Relaxed structures: Al0.5625Ga0.4375P/Al0.375Ga0.625P on AlP(110)

Each layer is strained to the substrate's lattice, and an alloy is one quasirandom cell.

A superlattice of the two layers (Al30Ga34P64), relaxed in r2SCAN:
128
Lattice="7.7259 0 0 0 10.926 0 0 0 30.7878" pbc="T T T"
P 1.933 4.098 0.964
P 5.796 4.098 0.962
Al 0.002 5.463 0.964
Ga 3.867 5.46 0.963
P 1.933 9.562 0.962
P 5.794 9.558 0.964
Al 3.866 10.921 0.961
Al 7.723 10.924 0.96
P 3.862 1.364 2.887
P 7.724 1.369 2.886
Al 1.933 2.731 2.892
Ga 5.788 2.732 2.89
P 0 6.828 2.892
P 3.863 6.827 2.89
Al 1.933 8.191 2.887
Al 5.793 8.189 2.889
Ga 3.866 0.002 4.816
Al 7.725 0.004 4.815
P 1.931 4.098 4.816
P 5.795 4.098 4.815
Al 0 5.461 4.817
Ga 3.865 5.457 4.816
P 1.932 9.563 4.812
P 5.795 9.562 4.813
P -0.001 1.37 6.739
P 3.863 1.366 6.742
Ga 1.936 2.731 6.739
Ga 5.789 2.731 6.738
P 3.86 6.828 6.739
P 7.723 6.83 6.739
Al 1.93 8.195 6.738
Ga 5.787 8.192 6.737
Al 7.724 0.001 8.663
P 1.933 4.098 8.665
P 5.795 4.097 8.664
Al 0 5.461 8.663
Ga 3.866 5.458 8.662
P 1.931 9.562 8.665
P 5.794 9.56 8.665
Al 3.865 10.922 8.665
P 3.862 1.365 10.591
P 7.723 1.369 10.589
Al 1.933 2.73 10.591
Ga 5.788 2.732 10.591
P 0 6.827 10.592
P 3.863 6.827 10.589
Al 1.933 8.192 10.592
Al 5.792 8.189 10.591
Ga 3.866 0.001 12.519
Al 7.725 0.004 12.516
P 1.932 4.098 12.515
P 5.795 4.097 12.517
Al 0 5.461 12.519
Ga 3.865 5.458 12.516
P 1.931 9.564 12.516
P 5.795 9.562 12.515
P -0.001 1.367 14.441
P 3.864 1.365 14.443
Ga 1.935 2.729 14.438
Ga 5.791 2.729 14.44
P 3.861 6.828 14.44
P 7.724 6.832 14.441
Al 1.933 8.196 14.44
Ga 5.788 8.194 14.44
Al -0.001 0 16.368
P 1.931 4.098 16.364
P 5.794 4.097 16.366
Al 3.864 5.458 16.363
Al 7.725 5.462 16.363
P 1.933 9.563 16.366
P 5.795 9.562 16.364
Ga 3.867 10.923 16.367
P 3.861 1.365 18.289
P 7.725 1.366 18.291
Al 1.931 2.729 18.288
Ga 5.79 2.726 18.291
P -0.001 6.833 18.286
P 3.864 6.83 18.287
Ga 1.935 8.197 18.293
Ga 5.792 8.196 18.29
P 1.933 4.102 20.209
P 5.796 4.101 20.211
Al 0.001 5.468 20.211
Ga 3.867 5.466 20.211
P 1.933 9.564 20.214
P 5.794 9.562 20.211
Ga 3.866 10.922 20.211
Ga 7.723 10.922 20.212
P 0 1.366 22.134
P 3.861 1.364 22.134
Al 1.931 2.731 22.131
Ga 5.79 2.726 22.132
P 3.865 6.831 22.136
P 7.725 6.834 22.134
Ga 1.935 8.196 22.134
Ga 5.792 8.196 22.132
P 1.931 4.098 24.057
P 5.795 4.098 24.058
Al -0.001 5.465 24.057
Al 3.863 5.459 24.058
P 1.933 9.564 24.058
P 5.795 9.56 24.057
Ga 3.867 10.921 24.057
Al 7.723 10.923 24.058
P 0 1.365 25.982
P 3.861 1.364 25.98
Al 1.932 2.73 25.983
Ga 5.791 2.726 25.984
P 3.865 6.831 25.981
P 7.725 6.834 25.98
Ga 1.935 8.196 25.982
Ga 5.792 8.196 25.982
P 1.933 4.103 27.903
P 5.796 4.102 27.904
Al 0.002 5.467 27.903
Ga 3.867 5.465 27.905
P 1.933 9.563 27.903
P 5.794 9.561 27.903
Ga 3.867 10.923 27.902
Ga 7.723 10.922 27.905
P 0.001 1.368 29.826
P 3.862 1.365 29.826
Al 1.934 2.733 29.824
Ga 5.791 2.729 29.824
P -0.001 6.831 29.827
P 3.865 6.83 29.827
Ga 1.934 8.193 29.823
Ga 5.793 8.194 29.824
